Relaxed crystal structures

Ba2Mg(BO3)2 (R-3m), relaxed in PBE:
{"group": "R-3m", "cell": {"a": 5.383, "c": 16.88}, "sites": [["Ba", "6c", 0, 0, 0.2244], ["Mg", "3a", 0, 0, 0], ["B", "6c", 0, 0, 0.4099], ["O", "18h", 0.1496, 0.8504, 0.5907]]}

MgSn(BO3)2 (R-3), relaxed in PBE:
{"group": "R-3", "cell": {"a": 4.764, "c": 15.184}, "sites": [["Mg", "3a", 0, 0, 0], ["Sn", "3b", 0, 0, 0.5], ["B", "6c", 0, 0, 0.2475], ["O", "18f", 0.29, -0.0018, 0.2483]]}

MgZr(BO3)2 (R-3), relaxed in PBE:
{"group": "R-3", "cell": {"a": 4.791, "c": 15.363}, "sites": [["Mg", "3a", 0, 0, 0], ["Zr", "3b", 0, 0, 0.5], ["B", "6c", 0, 0, 0.2507], ["O", "18f", 0.2872, -0.0043, 0.2497]]}

MgTi(BO3)2 (R-3), relaxed in PBE:
{"group": "R-3", "cell": {"a": 4.69, "c": 14.795}, "sites": [["Mg", "3a", 0, 0, 0], ["Ti", "3b", 0, 0, 0.5], ["B", "6c", 0, 0, 0.2455], ["O", "18f", 0.2854, -0.0191, 0.2461]]}

Mg2ScO2(BO3) (P2/m), relaxed in PBE:
{"group": "P2/m", "cell": {"a": 10.817, "b": 3.112, "c": 5.542, "beta": 94.59}, "sites": [["Mg", "1a", 0, 0, 0], ["Sc", "1f", 0, 0.5, 0.5], ["Sc", "1e", 0.5, 0.5, 0], ["Mg", "1h", 0.5, 0.5, 0.5], ["Mg", "2m", 0.2736, 0, 0.7057], ["B", "2n", 0.2384, 0.5, 0.2061], ["O", "2m", 0.0923, 0, 0.6888], ["O", "2m", 0.471, 0, 0.7467], ["O", "2n", 0.1098, 0.5, 0.1827], ["O", "2n", 0.3021, 0.5, 0.9953], ["O", "2n", 0.302, 0.5, 0.4358]]}

MgScO(BO3) (C2/m), relaxed in PBE:
{"group": "C2/m", "cell": {"a": 17.255, "b": 3.233, "c": 5.272, "beta": 90.55}, "sites": [["Mg", "2a", 0, 0, 0], ["Mg", "2d", 0, 0.5, 0.5], ["Sc", "4i", 0.1728, 0, 0.6742], ["B", "4i", 0.6444, 0, 0.162], ["O", "4i", 0.0623, 0, 0.6708], ["O", "4i", 0.5655, 0, 0.1708], ["O", "4i", 0.6898, 0, 0.3863], ["O", "4i", 0.6824, 0, 0.9302]]}

MgScO(BO3) (C2/m), relaxed in PBE:
{"group": "C2/m", "cell": {"a": 17.56, "b": 3.234, "c": 5.277, "beta": 101.08}, "sites": [["Mg", "2a", 0, 0, 0], ["Mg", "2d", 0, 0.5, 0.5], ["Sc", "4i", 0.1728, 0, 0.7738], ["B", "4i", 0.6444, 0, 0.2654], ["O", "4i", 0.0622, 0, 0.7127], ["O", "4i", 0.5655, 0, 0.2029], ["O", "4i", 0.6905, 0, 0.0739], ["O", "4i", 0.6817, 0, 0.5238]]}

LuMgO(BO3) (C2/m), relaxed in PBE:
{"group": "C2/m", "cell": {"a": 17.41, "b": 3.393, "c": 5.362, "beta": 96.19}, "sites": [["Mg", "2a", 0, 0, 0], ["Mg", "2d", 0, 0.5, 0.5], ["Lu", "4i", 0.1794, 0, 0.7303], ["B", "4i", 0.6419, 0, 0.2178], ["O", "4i", 0.0614, 0, 0.6968], ["O", "4i", 0.564, 0, 0.1888], ["O", "4i", 0.6871, 0, 0.0163], ["O", "4i", 0.6855, 0, 0.4538]]}

MgScO(BO3) (C2/m), relaxed in PBE:
{"group": "C2/m", "cell": {"a": 17.357, "b": 3.232, "c": 5.408, "beta": 102.08}, "sites": [["Sc", "2a", 0, 0, 0], ["Sc", "2d", 0, 0.5, 0.5], ["Mg", "4i", 0.1838, 0, 0.784], ["B", "4i", 0.6521, 0, 0.2816], ["O", "4i", 0.0582, 0, 0.7121], ["O", "4i", 0.5661, 0, 0.1975], ["O", "4i", 0.694, 0, 0.0929], ["O", "4i", 0.6774, 0, 0.5357]]}

MgScO(BO3) (Cm), relaxed in PBE:
{"group": "Cm", "cell": {"a": 17.417, "b": 3.223, "c": 5.32, "beta": 101.65}, "sites": [["Mg", "2a", 0, 0, 0], ["Sc", "2a", 0.4955, 0, 0.4957], ["Sc", "2a", 0.1817, 0, 0.7818], ["Mg", "2a", 0.823, 0, 0.2248], ["B", "2a", 0.648, 0, 0.2685], ["B", "2a", 0.3529, 0, 0.7272], ["O", "2a", 0.0637, 0, 0.7156], ["O", "2a", 0.5677, 0, 0.2007], ["O", "2a", 0.694, 0, 0.0815], ["O", "2a", 0.6825, 0, 0.5286], ["O", "2a", 0.9428, 0, 0.293], ["O", "2a", 0.4352, 0, 0.8069], ["O", "2a", 0.3079, 0, 0.9173], ["O", "2a", 0.3218, 0, 0.4702]]}

MgTaBO5 (C2/c), relaxed in PBE:
{"group": "C2/c", "cell": {"a": 6.443, "b": 8.044, "c": 7.225, "beta": 115.01}, "sites": [["Ta", "4b", 0, 0.5, 0], ["Mg", "4e", 0, 0.8465, 0.25], ["B", "4e", 0, 0.176, 0.25], ["O", "4e", 0, 0.6005, 0.25], ["O", "8f", 0.1709, 0.0594, 0.3983], ["O", "8f", 0.1011, 0.2823, 0.1407]]}
